Relaxed structures from a DFT study of these cases:
- an O vacancy with added 2 H near the interface of amorphous HfO2 on amorphous InGa3Zn2O8
- an O vacancy near the interface of amorphous HfO2 on amorphous InGa3Zn2O8

They can include metastable forms and reference structures, such as a clean host or a free molecule. Learned potentials proposed many of the starting structures, and made any amorphous part.

A periodic cell (Ga30H2Hf40In10O159Zn20, charge +2), relaxed in r2SCAN:
261
Lattice="11 0 0 0 11 0 0 0 25.96" pbc="T T T"
Ga 0.843 4.916 0.163
O 0.596 1.42 0.456
Ga 1.812 9.372 0.548
O 4.38 10.936 0.643
O 4.522 5.741 0.737
O 0.538 8.064 0.82
Zn 4.827 1.847 0.922
O 3.441 8.451 0.908
In 9.685 2.42 1.045
O 10.262 5.86 0.956
O 7.697 9.947 1.344
O 1.829 5.583 1.639
O 7.201 5.84 1.713
Zn 7.29 0.827 1.777
Zn 7.108 7.949 1.779
In 9.777 9.811 1.869
O 1.007 10.366 1.931
Zn 5.713 4.554 2.017
O 3.189 1.952 2.071
O 6.211 2.599 2.139
Ga 4.537 9.754 2.099
Ga 1.405 1.3 2.17
Zn 2.669 3.831 2.27
Ga 0.481 6.801 2.286
In 3.47 6.784 2.43
O 9.068 7.771 2.356
O 9.343 0.865 2.496
O 8.909 3.681 2.515
Ga 8.929 5.557 2.529
O 0.809 3.121 2.573
O 5.284 8.068 2.822
O 5.799 0.033 3.031
O 1.689 7.851 3.214
O 4.133 4.725 3.269
O 3.339 10.178 3.443
Zn 4.106 1.036 3.632
Zn 7.534 2.93 3.596
O 10.617 5.766 3.577
Ga 1.498 9.675 3.709
O 10.293 9.614 4.047
O 1.149 0.715 4.057
Ga 0.333 4.124 4.067
O 8.184 5.989 4.287
In 10.061 0.78 4.537
In 9.075 7.879 4.519
Ga 6.729 10.579 4.532
O 3.644 6.842 4.679
Ga 5.518 7.774 4.679
O 7.124 8.814 4.724
O 8.024 0.855 5.036
O 10.302 2.931 5.066
O 6.661 3.526 5.138
Ga 3.627 4.955 5.064
O 3.68 2.028 5.169
O 1.796 4.625 5.153
Ga 7.31 5.148 5.633
O 1.656 9.331 5.583
O 5.912 6.322 5.733
In 1.966 1.143 5.944
Ga 2.769 7.94 5.872
O 5.824 0.155 6.039
Zn 5.13 2.76 6.16
O 4.553 8.612 6.27
O 9.795 7.733 6.482
O 10.81 0.246 6.595
Zn 10.986 9.234 6.588
Ga 7.44 0.976 6.836
O 4.088 4.406 6.806
Ga 10.46 3.185 6.875
Zn 1.652 5.08 7.119
Ga 4.688 10.243 7.15
O 1.195 2.592 7.253
O 8.113 5.129 7.322
O 2.072 7.063 7.315
O 10.747 4.907 7.413
Zn 5.522 7.166 7.391
O 3.002 10.988 7.386
O 6.348 2.241 7.606
Ga 9.553 6.318 7.629
O 9.126 2.164 7.675
O 8.266 10.608 7.864
Ga 9.912 0.41 8.267
O 7.113 7.615 8.382
In 7.73 3.525 8.701
Ga 4.276 4.462 8.735
O 0.247 9.672 8.676
O 5.705 10.332 8.681
Ga 2.089 10.105 8.762
Zn 1.948 2.173 8.9
O 4.487 6.464 8.87
Ga 7.341 9.333 8.937
O 2.389 5.107 9.139
Ga 2.709 7.111 9.081
O 3.869 2.631 9.166
O 3.448 8.941 9.172
Zn 5.49 1.359 9.253
O 9.974 6.865 9.374
O 6.035 4.509 9.562
O 2.058 0.436 9.991
O 9.869 0.809 10.107
O 7.16 1.973 10.119
In 6.277 6.57 10.118
Ga 10.662 8.506 10.11
O 8.806 9.175 10.311
O 1.425 7.677 10.366
O 1.161 2.72 10.627
O 8.877 4.091 10.555
Ga 4.561 9.705 10.563
O 6.21 8.767 10.715
Ga 1.773 4.459 10.759
O 4.84 0.483 10.909
Ga 9.571 5.82 10.864
H 7.916 6.397 11.011
Zn 0.521 0.325 11.099
Ga 8.275 0.897 11.073
In 3.343 1.844 11.255
O 3.393 3.982 11.535
O 0.216 5.047 11.473
Zn 7.201 3.454 11.551
O 5.045 6.588 11.832
Ga 7.718 9 11.809
O 0.26 9.417 11.879
In 10.299 3.016 11.979
Ga 1.86 8.267 12.139
O 3.528 9.148 12.055
O 7.526 10.731 12.324
O 10.055 6.879 12.438
O 8.341 2.076 12.538
Ga 4.508 4.997 12.487
O 0.018 1.171 12.772
H 9.253 7.323 12.775
O 6.035 4.035 12.859
O 2.131 6.558 12.908
O 2.906 0.951 13.057
O 7.688 7.857 13.224
Zn 5.76 7.591 13.262
O 1.298 3.645 13.377
Zn 10.519 10.344 13.5
Hf 0.417 5.466 13.637
O 9.766 4.201 13.662
Zn 3.454 10.159 13.7
Hf 7.39 0.874 14.144
Hf 1.512 1.867 14.147
O 1.969 8.687 14.248
O 4.331 5.338 14.354
O 5.691 2.093 14.732
O 8.98 10.728 14.68
Zn 8.445 6.833 14.776
Hf 3.119 7.004 14.76
O 4.908 8.095 14.848
Hf 5.817 4.098 14.965
O 0.598 10.973 15.12
O 7.485 5.124 15.219
O 1.678 5.652 15.318
O 10.175 6.016 15.345
O 6.124 10.668 15.269
O 8.411 2.183 15.359
O 2.917 2.411 15.55
O 3.367 10.559 15.584
O 0.157 2.409 15.656
Hf 9.335 4.034 15.69
Hf 9.906 0.901 16.114
Hf 4.563 1.071 16.124
O 7.84 7.876 16.24
Hf 1.525 9.522 16.206
Hf 6.121 8.965 16.486
O 2.631 7.695 16.654
O 10.94 8.159 16.698
O 5.547 4.067 16.967
O 10.979 4.254 17.049
Hf 0.708 6.285 17.026
Hf 1.796 3.095 17.154
O 8.465 4.464 17.509
O 5.401 7.246 17.49
O 10.175 10.458 17.514
O 5.912 1.272 17.61
Hf 6.836 5.75 17.831
Hf 9.13 8.579 17.763
O 7.51 9.831 17.85
O 9.469 1.933 17.876
O 3.497 2.024 17.921
O 2.214 10.152 17.921
O 2.192 4.923 18.011
O 4.968 9.76 18.018
O 1.015 1.827 18.478
Hf 3.639 8.168 18.48
O 8.199 6.971 18.723
Hf 5.287 2.948 18.77
Hf 9.992 3.764 18.861
O 10.728 5.88 18.862
O 1.627 7.62 19.019
Hf 6.394 0.025 19.241
Hf 10.05 0.524 19.262
Hf 2.663 0.592 19.329
O 6.029 4.906 19.392
O 10.111 8.533 19.553
O 3.812 6.56 19.703
O 6.91 2.194 19.774
Hf 1.746 5.717 19.917
O 4.62 1 20.002
O 8.751 4.624 20.15
O 3.229 9.512 20.133
O 8.35 10.882 20.13
O 0.756 10.889 20.176
O 0.669 3.987 20.277
O 4.217 3.508 20.421
Hf 9.451 6.574 20.435
O 9.822 2.197 20.459
Hf 0.944 8.867 20.552
O 6.137 9.816 20.955
O 2.335 1.726 21.122
Hf 4.719 5.386 21.185
Hf 7.637 3.306 21.296
O 0.389 6.864 21.274
O 8.062 7.746 21.337
Hf 0.529 2.401 21.55
O 2.627 5.627 21.737
Hf 8.091 9.69 21.826
Hf 4.357 9.102 21.875
O 10.269 9.544 21.943
Hf 4.209 2.068 21.985
O 6.624 4.941 21.962
O 5.295 7.233 22.035
O 2.274 8.489 22.17
O 9.125 5.696 22.406
O 4.191 0.021 22.52
O 6.234 2.189 22.482
O 4.226 4.018 22.889
Hf 7.237 6.705 22.931
O 8.715 2.855 22.95
Hf 1.625 6.807 23.079
O 0.411 1 23.249
O 0.495 3.548 23.159
O 7.232 8.73 23.514
O 8.656 10.822 23.506
Hf 10.646 10.21 23.756
Hf 9.628 4.45 23.901
O 3.165 1.779 24.048
O 0.316 8.256 23.978
O 4.269 8.966 24.024
Hf 7.12 2.2 24.384
O 3.104 6.376 24.4
O 0.303 5.843 24.509
O 5.798 5.971 24.466
O 6.066 0.34 24.644
Hf 3.923 10.91 24.557
Hf 1.263 2.213 24.695
O 8.517 6.507 24.689
Hf 4.142 4.495 24.779
O 1.912 10.379 24.989
O 8.038 3.909 25.102
Hf 7.484 9.989 25.173
Hf 4.64 7.482 25.341
O 5.438 3.021 25.383
Hf 10.177 7.408 25.402
O 10.67 3.536 25.539
O 9.584 9.439 25.515
O 2.337 3.851 25.556
Zn 7.204 5.489 25.805
O 8.179 1.25 25.9
O 6.31 8.378 25.956

A periodic cell (Ga30H2Hf40In10O159Zn20, charge +2), relaxed in r2SCAN:
261
Lattice="11 0 0 0 11 0 0 0 25.96" pbc="T T T"
Ga 0.85 4.921 0.13
O 0.611 1.456 0.501
Ga 1.805 9.394 0.551
O 4.359 10.95 0.644
O 4.511 5.744 0.766
O 0.499 8.112 0.841
Zn 4.82 1.857 0.911
O 10.263 5.865 0.942
O 3.425 8.463 0.916
In 9.699 2.435 1.056
O 7.699 9.968 1.318
O 1.821 5.589 1.612
Zn 7.286 0.842 1.742
O 7.187 5.831 1.694
Zn 7.087 7.954 1.755
In 9.786 9.827 1.836
O 1.032 10.388 1.947
Zn 5.678 4.566 2.019
O 3.19 1.974 2.075
O 6.192 2.622 2.147
Ga 4.507 9.771 2.106
Ga 1.416 1.311 2.207
Zn 2.646 3.846 2.27
Ga 0.489 6.808 2.265
O 9.038 7.787 2.304
O 9.348 0.879 2.5
O 8.924 3.691 2.531
Ga 8.922 5.569 2.494
In 3.468 6.781 2.454
O 0.819 3.134 2.669
O 5.259 8.075 2.834
O 5.788 0.055 2.999
O 1.707 7.845 3.202
O 4.07 4.73 3.323
O 3.337 10.207 3.478
Zn 4.122 1.078 3.635
Zn 7.527 2.93 3.589
O 10.61 5.806 3.569
Ga 1.494 9.663 3.72
O 10.312 9.623 4.006
O 1.142 0.723 4.087
Ga 0.289 4.167 4.121
O 8.169 6.016 4.235
In 9.059 7.912 4.444
In 10.058 0.808 4.541
Ga 6.727 10.601 4.492
O 3.634 6.828 4.74
Ga 5.511 7.79 4.688
O 7.113 8.841 4.695
O 8.015 0.88 5.005
O 6.676 3.54 5.148
Ga 3.528 4.947 5.123
O 3.664 2.107 5.152
O 10.264 3.025 5.173
O 1.683 4.709 5.302
Ga 7.338 5.163 5.59
O 1.632 9.276 5.594
O 5.981 6.376 5.757
In 1.99 1.15 5.946
Ga 2.764 7.918 5.939
O 5.806 0.185 5.986
Zn 5.112 2.827 6.161
O 4.551 8.612 6.288
O 9.694 7.826 6.428
O 10.765 0.245 6.573
Zn 10.958 9.255 6.572
Ga 7.433 0.996 6.809
O 4.072 4.451 6.865
Ga 10.473 3.152 6.993
Ga 4.684 10.272 7.096
Zn 1.523 5.176 7.241
O 1.194 2.514 7.272
O 8.167 5.189 7.285
O 2.111 7.043 7.419
Zn 5.484 7.145 7.402
O 2.993 10.968 7.365
O 9.061 2.131 7.638
O 6.307 2.238 7.582
Ga 8.828 6.898 7.733
O 8.229 10.615 7.855
O 10.823 4.652 8.046
O 7.21 7.713 8.237
Ga 9.889 0.386 8.254
In 7.679 3.52 8.631
O 5.662 10.367 8.638
O 0.242 9.695 8.66
Ga 4.238 4.477 8.814
Ga 2.076 10.159 8.777
O 4.566 6.52 8.919
Zn 1.869 2.337 8.986
Ga 7.284 9.416 8.979
Zn 5.452 1.366 9.241
O 3.834 2.637 9.201
O 9.934 6.957 9.239
Ga 2.748 7.114 9.206
O 3.398 8.964 9.233
O 2.474 5.174 9.444
O 6.01 4.466 9.587
Ga 10.287 5.221 9.76
O 2.005 0.507 9.989
O 9.863 0.809 10.075
O 7.126 1.972 10.093
Ga 10.659 8.538 10.1
In 6.294 6.519 10.242
O 8.982 4.013 10.309
O 8.807 9.177 10.297
O 1.384 7.7 10.411
O 6.217 8.803 10.612
Ga 4.541 9.696 10.574
O 1.118 2.854 10.69
O 4.845 0.46 10.918
H 7.906 6.419 10.865
Ga 8.285 0.939 11.049
Zn 0.485 0.375 11.125
Ga 1.86 4.509 11.172
In 3.343 1.797 11.255
Zn 7.168 3.488 11.446
O 0.154 5.248 11.405
O 3.515 3.866 11.709
O 4.849 6.613 11.771
Ga 7.72 8.988 11.8
O 0.256 9.438 11.877
In 10.236 3.119 12.026
O 3.581 9.098 12.112
Ga 1.839 8.251 12.199
O 7.571 10.75 12.289
H 9.688 7.001 12.373
O 8.31 2.154 12.486
Ga 4.605 5.009 12.543
O 10.945 1.219 12.777
O 6.236 4.232 12.869
O 2.12 6.498 12.915
O 2.81 0.898 13.028
Zn 5.496 7.796 13.124
O 1.257 3.714 13.234
O 10.077 7.152 13.242
O 7.401 7.893 13.168
Zn 10.509 10.318 13.497
O 9.75 4.263 13.728
Zn 3.419 10.158 13.739
Hf 0.352 5.545 13.766
Hf 7.399 0.885 14.118
Hf 1.475 1.926 14.092
O 1.967 8.652 14.242
O 4.385 5.329 14.399
Zn 8.508 6.94 14.563
O 5.701 2.13 14.652
O 8.979 10.731 14.667
Hf 3.135 6.967 14.787
O 4.844 8.131 14.859
Hf 5.918 4.128 14.963
O 0.624 10.986 15.088
O 6.124 10.691 15.231
O 8.407 2.188 15.344
O 7.532 5.205 15.378
O 1.703 5.597 15.355
O 2.898 2.42 15.493
O 0.143 2.439 15.601
O 10.224 5.931 15.562
O 3.368 10.583 15.606
Hf 9.352 4.039 15.784
Hf 9.922 0.897 16.083
Hf 4.581 1.1 16.072
O 7.911 7.921 16.127
Hf 1.509 9.519 16.212
Hf 6.163 8.945 16.426
O 2.645 7.678 16.654
O 10.988 8.129 16.69
O 5.566 4.025 16.942
Hf 1.83 3.073 17.146
O 0.019 4.167 17.144
Hf 0.73 6.245 17.071
O 5.46 7.222 17.434
O 10.255 10.423 17.45
O 5.928 1.253 17.572
O 8.483 4.361 17.604
Hf 9.156 8.548 17.695
Hf 6.881 5.71 17.769
O 7.556 9.823 17.801
O 9.5 1.872 17.866
O 3.529 2 17.878
O 2.242 10.087 17.93
O 2.24 4.884 18.029
O 5.022 9.715 18.008
O 1.063 1.763 18.444
Hf 3.677 8.148 18.455
O 8.253 6.934 18.657
Hf 5.314 2.926 18.75
Hf 10.027 3.697 18.91
O 10.763 5.838 18.901
O 1.658 7.576 19.021
Hf 10.078 0.447 19.229
Hf 6.411 10.992 19.193
Hf 2.69 0.562 19.3
O 6.079 4.871 19.362
O 10.134 8.529 19.517
O 3.855 6.534 19.673
O 6.932 2.171 19.753
Hf 1.774 5.675 19.923
O 4.641 0.988 19.971
O 3.265 9.48 20.122
O 8.36 10.851 20.095
O 8.816 4.598 20.22
O 0.788 10.856 20.17
O 0.718 3.934 20.299
O 9.881 2.119 20.434
O 4.238 3.497 20.404
Hf 9.466 6.57 20.428
Hf 0.969 8.837 20.523
O 6.142 9.807 20.924
O 2.363 1.68 21.107
Hf 4.744 5.382 21.157
Hf 7.61 3.304 21.275
O 0.398 6.85 21.278
O 8.053 7.736 21.309
Hf 0.556 2.337 21.548
O 2.661 5.642 21.736
Hf 8.085 9.683 21.795
Hf 4.375 9.096 21.865
O 10.261 9.524 21.924
Hf 4.222 2.054 21.965
O 6.632 4.945 21.958
O 5.295 7.226 22.025
O 2.28 8.493 22.162
O 9.133 5.743 22.449
O 4.222 0.014 22.519
O 6.239 2.181 22.478
O 8.73 2.841 22.901
O 4.231 4.002 22.874
Hf 7.234 6.718 22.933
Hf 1.633 6.818 23.07
O 0.513 3.511 23.154
O 0.418 0.98 23.257
O 7.187 8.748 23.477
O 8.645 10.817 23.483
Hf 10.634 10.195 23.732
Hf 9.663 4.413 23.847
O 3.171 1.773 24.038
O 0.335 8.261 23.985
O 4.25 8.958 24.029
Hf 7.128 2.211 24.372
O 3.091 6.365 24.413
O 0.294 5.842 24.489
O 5.774 5.971 24.468
Hf 3.929 10.906 24.553
O 6.072 0.351 24.662
Hf 1.276 2.19 24.707
O 8.465 6.619 24.72
Hf 4.145 4.49 24.753
O 8.042 3.947 25.028
O 1.909 10.412 24.999
Hf 7.479 9.977 25.146
O 5.449 3.03 25.379
Hf 10.171 7.408 25.393
Hf 4.617 7.48 25.352
O 10.671 3.536 25.53
O 2.34 3.842 25.543
O 9.58 9.453 25.491
Zn 7.206 5.498 25.785
O 8.194 1.299 25.898
O 6.285 8.392 25.95

A periodic cell (Ga30H2Hf40In10O159Zn20, charge +1, net moment 1 μB), relaxed in r2SCAN:
261
Lattice="11 0 0 0 11 0 0 0 25.96" pbc="T T T"
Ga 0.859 4.855 0.185
O 0.607 1.323 0.352
Ga 1.809 9.346 0.539
O 4.513 5.737 0.717
O 4.287 10.974 0.652
O 0.546 8.031 0.807
O 10.262 5.832 0.947
O 3.445 8.445 0.903
Zn 4.759 1.88 0.961
In 9.728 2.424 1.073
O 7.682 9.956 1.324
Zn 7.27 0.841 1.727
O 1.819 5.494 1.683
O 7.171 5.849 1.695
Zn 7.07 7.957 1.778
In 9.767 9.812 1.83
O 1.014 10.353 1.923
Zn 5.698 4.558 2.044
Ga 1.382 1.274 2.105
O 3.136 2.001 2.142
O 6.209 2.598 2.127
Ga 4.49 9.749 2.082
Ga 0.498 6.765 2.271
O 9.025 7.771 2.324
O 0.574 3.011 2.37
In 3.459 6.739 2.447
O 9.317 0.858 2.478
O 8.901 3.715 2.536
Ga 8.889 5.6 2.506
Zn 2.602 3.81 2.674
O 5.222 8.052 2.845
O 5.761 0.026 2.986
O 1.696 7.846 3.162
O 4.228 4.835 3.343
O 3.324 10.15 3.46
Zn 7.543 2.881 3.588
O 10.577 5.782 3.56
Zn 4.056 0.991 3.655
Ga 1.485 9.656 3.72
Ga 0.133 4.043 3.873
O 10.292 9.62 3.988
O 1.148 0.738 4.055
O 8.154 6.021 4.272
In 10.058 0.765 4.51
In 9.053 7.913 4.482
Ga 6.717 10.596 4.477
O 1.871 4.217 4.561
Ga 5.447 7.826 4.693
O 7.088 8.832 4.689
O 3.471 6.826 4.81
O 8.006 0.88 4.983
O 10.208 2.927 5.02
O 6.652 3.5 5.118
Ga 3.466 4.97 5.126
O 3.698 1.981 5.198
Ga 7.213 5.158 5.544
O 1.603 9.3 5.584
O 5.858 6.369 5.699
O 5.825 0.166 5.991
In 1.913 1.293 5.955
Ga 2.732 7.969 6.016
Zn 5.098 2.826 6.138
O 4.538 8.633 6.315
O 9.726 7.853 6.449
O 10.794 0.296 6.581
Zn 10.978 9.29 6.647
Ga 7.404 1.021 6.782
Ga 10.402 3.336 6.794
O 4.053 4.42 6.806
Ga 4.675 10.309 7.119
O 1.059 2.666 7.279
O 10.433 5.093 7.267
O 7.856 5.203 7.302
O 2.987 0.048 7.356
Zn 5.666 7.182 7.395
O 6.289 2.252 7.586
O 9.073 2.271 7.606
Ga 9.078 6.605 7.638
O 2.012 7.302 7.571
O 8.269 10.7 7.84
Zn 0.938 5.759 8.073
Ga 9.885 0.571 8.214
O 7.386 7.676 8.212
O 5.724 10.374 8.635
In 7.659 3.577 8.653
Ga 4.159 4.525 8.71
O 0.318 9.742 8.679
O 4.546 6.548 8.829
Ga 2.112 10.288 8.798
Ga 7.39 9.392 8.901
Zn 1.737 2.467 8.994
Zn 5.449 1.449 9.215
O 3.719 2.719 9.184
O 10.174 6.873 9.222
Ga 2.869 7.295 9.258
O 3.46 9.118 9.279
O 2.342 5.313 9.415
O 5.897 4.437 9.566
O 1.952 0.65 10.004
O 9.859 0.869 10.06
O 7.15 2.021 10.087
Ga 10.749 8.579 10.066
In 6.301 6.481 10.18
O 8.89 9.174 10.264
O 8.855 4.179 10.475
O 1.497 7.786 10.479
O 6.294 8.81 10.573
Ga 4.671 9.796 10.559
O 0.934 3.043 10.66
Ga 9.562 5.874 10.719
O 4.849 0.581 10.878
Ga 8.285 0.968 11.046
Zn 0.446 0.375 11.135
Ga 1.726 4.661 11.125
In 3.325 1.908 11.23
Zn 7.15 3.502 11.483
H 8.794 6.87 11.616
O 3.373 3.989 11.676
O 0.12 5.447 11.658
O 4.858 6.648 11.725
Ga 7.781 8.986 11.76
O 0.278 9.447 11.909
In 10.232 3.147 12.084
O 3.733 9.163 12.145
Ga 1.937 8.313 12.26
O 7.592 10.749 12.263
O 8.306 2.157 12.51
Ga 4.533 5.064 12.523
H 10.08 7.673 12.709
O 10.947 1.22 12.788
O 6.129 4.21 12.849
O 2.824 0.97 13
O 2.173 6.552 12.975
Zn 5.452 7.915 13.051
O 7.384 7.923 13.146
O 1.198 3.717 13.309
Zn 10.527 10.306 13.537
O 10.236 7.411 13.621
O 9.692 4.358 13.739
Zn 3.468 10.254 13.749
Hf 0.356 5.596 13.842
Hf 7.403 0.882 14.118
Hf 1.468 1.935 14.116
O 2.06 8.727 14.245
O 4.376 5.346 14.397
O 5.707 2.134 14.649
Zn 8.473 6.97 14.559
O 8.977 10.725 14.673
Hf 3.179 6.993 14.821
O 4.895 8.129 14.862
Hf 5.904 4.141 14.951
O 0.631 0.001 15.111
O 6.129 10.697 15.24
O 8.394 2.178 15.352
O 7.515 5.217 15.378
O 1.732 5.627 15.396
O 2.888 2.438 15.516
O 0.092 2.45 15.59
O 10.229 5.902 15.646
O 3.387 10.631 15.625
Hf 9.358 4.027 15.8
Hf 9.911 0.893 16.095
Hf 4.601 1.136 16.091
O 7.902 7.918 16.144
Hf 1.525 9.529 16.226
Hf 6.164 8.95 16.439
O 2.669 7.713 16.672
O 0.012 8.134 16.704
O 5.554 4.002 16.929
Hf 0.739 6.247 17.102
Hf 1.844 3.077 17.18
O 0.036 4.142 17.178
O 5.453 7.217 17.439
O 10.266 10.416 17.456
O 5.945 1.246 17.589
O 8.475 4.347 17.602
Hf 9.167 8.54 17.7
Hf 6.882 5.712 17.757
O 7.573 9.824 17.813
O 9.494 1.857 17.88
O 3.544 2.008 17.901
O 2.257 10.09 17.939
O 2.258 4.888 18.049
O 5.039 9.703 18.038
O 1.071 1.739 18.444
Hf 3.683 8.146 18.477
O 8.255 6.924 18.655
Hf 5.332 2.925 18.765
Hf 10.018 3.681 18.919
O 10.757 5.832 18.91
O 1.658 7.57 19.029
Hf 10.087 0.426 19.237
Hf 6.424 10.984 19.218
Hf 2.707 0.555 19.317
O 6.069 4.876 19.343
O 10.136 8.53 19.523
O 3.853 6.535 19.699
O 6.947 2.163 19.768
Hf 1.773 5.67 19.94
O 4.658 0.974 19.981
O 3.263 9.479 20.135
O 8.373 10.842 20.117
O 8.803 4.583 20.217
O 0.798 10.851 20.181
O 0.721 3.918 20.275
O 9.874 2.106 20.441
O 4.261 3.483 20.418
Hf 9.466 6.551 20.433
Hf 0.972 8.83 20.546
O 6.161 9.797 20.948
O 2.379 1.686 21.098
Hf 4.746 5.367 21.173
Hf 7.626 3.28 21.303
O 0.4 6.833 21.277
O 8.064 7.726 21.308
Hf 0.559 2.321 21.533
O 2.656 5.608 21.746
Hf 8.115 9.666 21.814
Hf 4.385 9.08 21.874
O 10.29 9.515 21.934
Hf 4.228 2.045 21.987
O 6.639 4.925 21.952
O 5.315 7.212 22.023
O 2.288 8.462 22.169
O 9.14 5.718 22.433
O 6.244 2.157 22.491
O 4.222 10.998 22.515
O 8.718 2.831 22.939
O 4.246 3.993 22.889
Hf 7.248 6.697 22.932
O 0.474 3.51 23.117
Hf 1.627 6.785 23.085
O 0.445 0.953 23.212
O 7.233 8.717 23.497
O 8.681 10.788 23.502
Hf 10.674 10.176 23.757
Hf 9.644 4.418 23.882
O 3.165 1.74 24.019
O 0.307 8.215 23.962
O 4.289 8.946 24.015
Hf 7.11 2.198 24.404
O 5.799 5.968 24.45
O 3.106 6.372 24.397
O 0.311 5.806 24.515
Hf 3.916 10.882 24.552
O 6.066 0.319 24.676
Hf 1.263 2.203 24.656
O 8.496 6.53 24.707
Hf 4.139 4.486 24.78
O 1.913 10.292 24.942
O 8.026 3.92 25.068
Hf 7.495 9.972 25.156
Hf 4.639 7.463 25.344
O 5.422 3.005 25.392
Hf 10.182 7.369 25.399
O 10.668 3.504 25.517
O 2.325 3.837 25.47
O 9.6 9.42 25.52
Zn 7.191 5.482 25.796
O 8.2 1.265 25.886
O 6.299 8.382 25.955
